Relaxed crystal structures

Rb3BiBr6 (R3), relaxed in r2SCAN+rVV10:
{"group": "R3", "cell": {"a": 8.408, "c": 19.941}, "sites": [["Rb", "3a", 0, 0, 0.975], ["Rb", "3a", 0, 0, 0.1954], ["Rb", "3a", 0, 0, 0.4628], ["Bi", "3a", 0, 0, 0.686], ["Br", "9b", 0.973, 0.7189, 0.5986], ["Br", "9b", 0.0558, 0.3156, 0.7617]]}

Cs2KBiBr6 (I4/m), relaxed in r2SCAN+rVV10:
{"group": "I4/m", "cell": {"a": 8.113, "c": 12.069}, "sites": [["Cs", "4d", 0, 0.5, 0.25], ["K", "2b", 0, 0, 0.5], ["Bi", "2a", 0, 0, 0], ["Br", "4e", 0, 0, 0.2375], ["Br", "8h", 0.1682, 0.3075, 0]]}

Cs2KBiBr6 (P-1), relaxed in r2SCAN+rVV10:
{"group": "P-1", "cell": {"a": 8.368, "b": 8.281, "c": 8.327, "alpha": 58.61, "beta": 58.08, "gamma": 87.13}, "sites": [["Cs", "2i", 0.2489, 0.7472, 0.5038], ["K", "1e", 0.5, 0.5, 0], ["Bi", "1a", 0, 0, 0], ["Br", "2i", 0.2361, 0.2466, 0.9924], ["Br", "2i", 0.6902, 0.1662, 0.1396], ["Br", "2i", 0.8354, 0.6969, 0.4753]]}

K3BiBr6 (R3), relaxed in r2SCAN+rVV10:
{"group": "R3", "cell": {"a": 8.06, "c": 20.111}, "sites": [["K", "3a", 0, 0, 0.982], ["K", "3a", 0, 0, 0.1914], ["K", "3a", 0, 0, 0.4695], ["Bi", "3a", 0, 0, 0.6815], ["Br", "9b", 0.9831, 0.7129, 0.5938], ["Br", "9b", 0.0496, 0.3253, 0.7572]]}

Cs3BiBr6 (I4/m), relaxed in r2SCAN+rVV10:
{"group": "I4/m", "cell": {"a": 8.36, "c": 12.576}, "sites": [["Cs", "4d", 0, 0.5, 0.25], ["Cs", "2b", 0, 0, 0.5], ["Bi", "2a", 0, 0, 0], ["Br", "4e", 0, 0, 0.2281], ["Br", "8h", 0.135, 0.3126, 0]]}

Cs2KBiBr6 (P-3m1), relaxed in r2SCAN+rVV10:
{"group": "P-3m1", "cell": {"a": 7.829, "c": 7.757}, "sites": [["Cs", "2d", "1/3", "2/3", 0.3238], ["K", "1a", 0, 0, 0], ["Bi", "1b", 0, 0, 0.5], ["Br", "6i", 0.1717, 0.8283, 0.7152]]}

Rb2KBiBr6 (I4/m), relaxed in r2SCAN+rVV10:
{"group": "I4/m", "cell": {"a": 8.012, "c": 11.939}, "sites": [["Rb", "4d", 0, 0.5, 0.25], ["K", "2b", 0, 0, 0.5], ["Bi", "2a", 0, 0, 0], ["Br", "4e", 0, 0, 0.239], ["Br", "8h", 0.1551, 0.3194, 0]]}

Cs2KBiBr6 (C2/m), relaxed in r2SCAN+rVV10:
{"group": "I2/m", "cell": {"a": 8.562, "b": 8.033, "c": 11.621, "beta": 86.13}, "sites": [["Cs", "4i", 0.5025, 0, 0.2581], ["K", "2c", 0, 0, 0.5], ["Bi", "2a", 0, 0, 0], ["Br", "4i", 0.0838, 0, 0.2336], ["Br", "8j", 0.2322, 0.248, 0.9478]]}
